Relaxed structures from a DFT study of interstitial F in amorphous In-Ga oxide (In:Ga = 1:2)

They can include metastable forms and reference structures, such as a clean host or a free molecule. Learned potentials proposed many of the starting structures, and made any amorphous part.

A periodic cell (FGa48In24O108, charge -1), relaxed in r2SCAN:
181
Lattice="13.1128 0 0 0 13.1128 0 0 0 13.1128" pbc="T T T"
O 7.717 11.719 0.027
Ga 6.157 8.577 0.053
Ga 1.968 6.876 0.322
O 1.998 11.038 0.332
O 10.714 4.066 0.435
In 6.991 5.058 0.405
In 11.643 10.648 0.362
O 11.299 7.249 0.489
O 8.05 3.213 0.608
O 3.488 5.885 0.613
Ga 1.051 12.652 0.61
In 12.806 3.996 0.686
O 3.11 2.692 0.921
In 9.3 7.573 0.99
O 7.7 8.89 1.012
O 5.909 0.713 1.1
In 11.241 0.997 1.067
O 4.695 8.811 1.122
In 3.979 10.971 1.316
O 10.134 9.774 1.493
Ga 4.259 1.452 1.612
O 12.928 2.073 1.636
O 0.966 7.655 1.615
F 1.521 4.605 1.686
Ga 9.392 3.799 1.774
In 8.356 10.876 1.813
Ga 12.353 6.998 1.986
O 8.356 5.361 2.096
O 3.501 12.96 2.085
In 3.722 4.377 2.16
O 5.591 5.788 2.226
O 12.624 10.315 2.343
O 10.094 2.27 2.45
O 12.36 5.242 2.415
O 10.851 12.55 2.396
Ga 4.765 7.557 2.529
O 5.868 11.225 2.477
O 0.696 12.831 2.47
O 8.26 12.866 2.566
Ga 6.473 13.03 2.709
O 4.755 2.665 2.95
O 10.077 7.599 2.951
O 2.842 10.406 3.004
In 1.302 9.089 3.067
Ga 11.03 9.298 3.121
Ga 0.218 1.511 3.382
O 3.171 7.305 3.361
Ga 12.283 11.849 3.437
Ga 0.694 4.707 3.497
Ga 6.872 5.33 3.553
O 12.471 8.103 3.565
O 5.912 8.392 3.748
In 9.787 0.722 3.843
O 8.095 10.125 3.814
In 2.363 12.363 3.76
O 2.484 4.22 3.864
O 7.154 3.571 4.017
Ga 6.237 10.183 3.978
O 12.904 3.191 4.14
O 12.077 0.481 4.429
O 5.995 0.555 4.372
O 1.855 1.3 4.354
Ga 9.623 6.597 4.419
O 10.808 10.605 4.427
Ga 5.755 2.41 4.566
O 10.024 4.802 4.625
O 7.804 6.56 4.573
O 0.514 5.857 4.887
O 0.382 11.412 4.926
Ga 2.634 2.806 5.027
O 5.42 5.787 4.985
Ga 9.098 11.029 5.033
Ga 11.385 3.584 5.101
Ga 3.075 7.403 5.194
O 1.581 8.56 5.236
O 8.658 12.776 5.272
O 10.125 2.245 5.39
Ga 6.266 7.432 5.385
In 8.495 3.462 5.643
In 12.667 7.521 5.603
O 6.028 11.035 5.582
O 2.892 11.721 5.602
O 4.364 3.115 5.657
O 10.491 7.535 5.769
O 4.568 8.249 5.969
Ga 6.971 0.11 6.161
O 6.88 2.057 6.248
Ga 4.348 4.94 6.23
O 2.793 5.938 6.29
In 12.791 12.835 6.313
Ga 4.476 11.522 6.421
Ga 0.98 5.122 6.543
In 1.496 10.228 6.472
O 1.785 3.438 6.563
O 12.218 4.222 6.601
O 9.148 10.268 6.749
O 7.247 7.892 6.911
Ga 10.564 9.012 6.947
O 12.391 9.089 6.99
O 7.729 4.658 7.101
O 5.062 13.081 7.164
O 0.059 6.482 7.467
O 10.972 12.77 7.46
O 13.042 1.325 7.598
O 3.562 10.336 7.616
Ga 4.687 8.79 7.719
O 7.786 12.54 7.739
O 5.011 4.791 7.903
In 8.509 6.353 7.898
Ga 7.753 9.421 7.909
O 0.929 11.645 7.905
Ga 1.284 2.471 8.068
In 6.37 3.228 8.09
O 9.507 8.157 8.289
Ga 9.502 11.802 8.294
Ga 11.799 4.297 8.36
O 6.031 9.857 8.412
Ga 4.135 0.658 8.622
O 10.071 5.032 8.647
O 1.592 8.992 8.553
Ga 11.524 0.97 8.668
O 8.159 2.331 8.714
O 4.387 7.321 8.684
Ga 0.188 7.801 8.739
O 2.681 1.66 8.787
O 0.453 3.94 8.942
O 10.932 10.502 8.857
O 11.048 2.673 9.033
Ga 2.488 10.675 9.218
O 5.579 1.59 9.317
Ga 9.392 3.429 9.341
O 8.532 10.35 9.367
In 7.444 0.515 9.5
Ga 5.427 5.832 9.454
In 12.708 11.255 9.47
O 7.23 6.61 9.613
Ga 10.194 9.048 9.809
O 3.704 12.294 9.807
O 9.483 13.06 9.8
O 11.882 8.222 9.91
O 6.104 4.096 10.112
O 1.041 6.751 10.135
O 12.114 0.032 10.181
In 2.95 7.671 10.197
O 3.603 9.664 10.342
In 5.372 10.632 10.304
O 1.252 10.929 10.633
O 6.71 12.121 10.776
In 0.805 4.698 10.867
O 4.337 6.26 10.91
O 11.705 5.379 11.011
Ga 5.559 2.658 11.14
O 9.206 3.569 11.156
Ga 7.819 7.201 11.247
O 9.187 8.514 11.296
Ga 10.627 12.877 11.268
O 2.786 3.985 11.35
O 6.511 9.333 11.527
In 8.282 10.575 11.488
Ga 3.473 12.97 11.572
O 7.044 1.445 11.658
O 4.132 1.59 11.676
In 12.404 7.318 11.747
O 10.338 11.136 11.813
Ga 10.25 4.893 11.966
O 0.522 3.019 12.165
Ga 4.061 5.017 12.167
O 2.324 8.228 12.217
Ga 1.447 9.85 12.157
Ga 8.598 2.231 12.306
O 1.98 0.518 12.45
Ga 2.336 2.429 12.354
O 8.881 6.072 12.437
O 12.811 9.334 12.384
O 10.017 1.05 12.479
O 4.679 11.88 12.526
O 6.494 6.864 12.555
Ga 6.376 12.88 12.6
O 5.425 3.917 12.722
O 0.581 5.867 12.72
O 12.402 12.574 13.101

A periodic cell (FGa48In24O108, charge -1), relaxed in HSE06:
181
Lattice="13.1128 0 0 0 13.1128 0 0 0 13.1128" pbc="T T T"
O 7.702 11.685 0.018
O 12.399 12.568 0.003
Ga 6.184 8.584 0.062
Ga 1.974 6.882 0.335
O 2.005 11.056 0.305
O 10.715 4.08 0.448
In 6.984 5.062 0.411
In 11.645 10.646 0.359
O 11.306 7.278 0.506
O 8.049 3.228 0.579
O 3.475 5.861 0.613
Ga 1.047 12.656 0.609
In 12.796 3.99 0.696
O 3.141 2.695 0.907
In 9.308 7.566 1.001
O 7.726 8.883 1.015
O 5.908 0.703 1.109
In 11.229 0.99 1.069
O 4.727 8.815 1.132
In 3.973 10.988 1.325
O 10.142 9.789 1.495
Ga 4.264 1.448 1.627
O 0.982 7.66 1.633
O 12.89 2.079 1.651
F 1.511 4.574 1.682
Ga 9.378 3.791 1.76
In 8.364 10.871 1.803
Ga 12.369 7.01 1.988
O 8.34 5.345 2.092
O 3.505 12.966 2.112
In 3.711 4.37 2.165
O 5.583 5.789 2.231
O 12.62 10.325 2.338
O 10.055 2.253 2.431
O 12.376 5.255 2.403
O 10.854 12.571 2.409
Ga 4.78 7.566 2.541
O 5.846 11.23 2.49
O 0.697 12.847 2.464
O 8.258 12.843 2.563
Ga 6.477 13.02 2.713
O 4.751 2.673 2.952
O 10.069 7.605 2.951
O 2.807 10.423 2.971
In 1.285 9.108 3.07
Ga 11.025 9.306 3.117
Ga 0.206 1.517 3.39
O 3.192 7.314 3.37
Ga 12.284 11.86 3.43
Ga 0.684 4.712 3.502
Ga 6.861 5.332 3.555
O 12.464 8.115 3.557
In 9.782 0.725 3.837
O 5.91 8.399 3.773
O 8.087 10.145 3.804
In 2.344 12.366 3.766
O 2.47 4.22 3.856
O 7.138 3.578 4.032
Ga 6.237 10.19 3.98
O 12.889 3.202 4.143
O 12.071 0.492 4.435
O 6.014 0.568 4.371
O 1.847 1.312 4.354
Ga 9.619 6.586 4.405
O 10.792 10.611 4.411
Ga 5.744 2.413 4.57
O 10.015 4.796 4.614
O 7.803 6.558 4.563
O 0.504 5.869 4.884
O 0.377 11.438 4.904
Ga 2.615 2.818 5.033
O 5.434 5.787 4.993
Ga 9.092 11.038 5.025
Ga 11.376 3.593 5.11
Ga 3.078 7.418 5.193
O 1.585 8.579 5.224
O 8.655 12.783 5.261
O 10.111 2.257 5.374
Ga 6.274 7.428 5.396
O 4.347 3.125 5.649
In 8.486 3.466 5.63
In 12.674 7.541 5.597
O 6.013 11.036 5.58
O 2.887 11.673 5.582
O 10.499 7.504 5.749
O 4.573 8.229 5.996
Ga 6.972 0.119 6.16
Ga 4.353 4.945 6.227
O 6.872 2.065 6.255
O 2.8 5.94 6.272
In 12.763 12.839 6.309
Ga 4.463 11.517 6.418
Ga 0.982 5.146 6.535
In 1.449 10.239 6.468
O 1.765 3.456 6.568
O 12.202 4.256 6.605
O 9.141 10.257 6.734
O 7.269 7.874 6.917
Ga 10.542 8.992 6.89
O 12.349 9.146 6.898
O 7.788 4.63 7.134
O 5.041 13.074 7.16
O 0.104 6.528 7.45
O 10.959 12.761 7.476
O 13.02 1.343 7.585
O 3.567 10.34 7.632
Ga 4.67 8.778 7.737
O 7.788 12.547 7.733
O 0.855 11.697 7.83
O 5.054 4.8 7.883
In 8.523 6.344 7.918
Ga 7.754 9.416 7.898
Ga 1.269 2.475 8.066
In 6.377 3.215 8.092
O 9.533 8.147 8.269
Ga 9.499 11.791 8.315
Ga 11.786 4.263 8.36
O 6.031 9.824 8.419
O 1.538 9.065 8.5
Ga 4.126 0.646 8.625
Ga 11.525 0.964 8.664
O 2.668 1.644 8.747
O 10.082 5.03 8.683
O 4.384 7.312 8.714
O 8.14 2.321 8.756
Ga 0.249 7.775 8.777
O 10.942 10.509 8.92
O 11.019 2.656 9.013
O 0.429 3.929 8.966
Ga 2.518 10.632 9.232
O 5.576 1.573 9.309
Ga 9.378 3.429 9.343
O 8.526 10.349 9.342
In 12.73 11.28 9.433
In 7.431 0.496 9.495
Ga 5.448 5.812 9.455
O 7.25 6.587 9.627
Ga 10.236 9.013 9.784
O 3.699 12.281 9.818
O 9.456 13.035 9.82
O 11.914 8.174 9.911
O 6.092 4.071 10.097
O 1.123 6.744 10.128
O 12.099 0.027 10.178
In 3.017 7.637 10.275
O 3.632 9.633 10.342
In 5.393 10.612 10.296
O 1.256 10.91 10.603
O 6.699 12.111 10.774
In 0.8 4.703 10.88
O 4.391 6.235 10.937
O 11.721 5.387 11.047
Ga 5.564 2.64 11.135
O 9.221 3.565 11.159
Ga 7.843 7.199 11.252
O 9.198 8.518 11.256
Ga 10.617 12.873 11.269
O 2.774 3.991 11.351
O 6.528 9.337 11.533
In 8.297 10.575 11.463
O 4.116 1.597 11.649
Ga 3.475 12.972 11.576
O 7.04 1.429 11.665
In 12.392 7.32 11.774
O 10.319 11.154 11.853
Ga 10.253 4.887 11.973
O 0.53 3.039 12.185
Ga 4.059 4.989 12.178
O 2.333 8.242 12.239
Ga 1.443 9.857 12.152
Ga 8.596 2.225 12.296
Ga 2.339 2.433 12.356
O 8.91 6.089 12.442
O 12.814 9.337 12.383
O 1.984 0.526 12.457
O 10.021 1.056 12.478
O 4.673 11.896 12.543
O 6.532 6.872 12.569
Ga 6.377 12.863 12.609
O 5.444 3.916 12.708
O 0.589 5.894 12.717
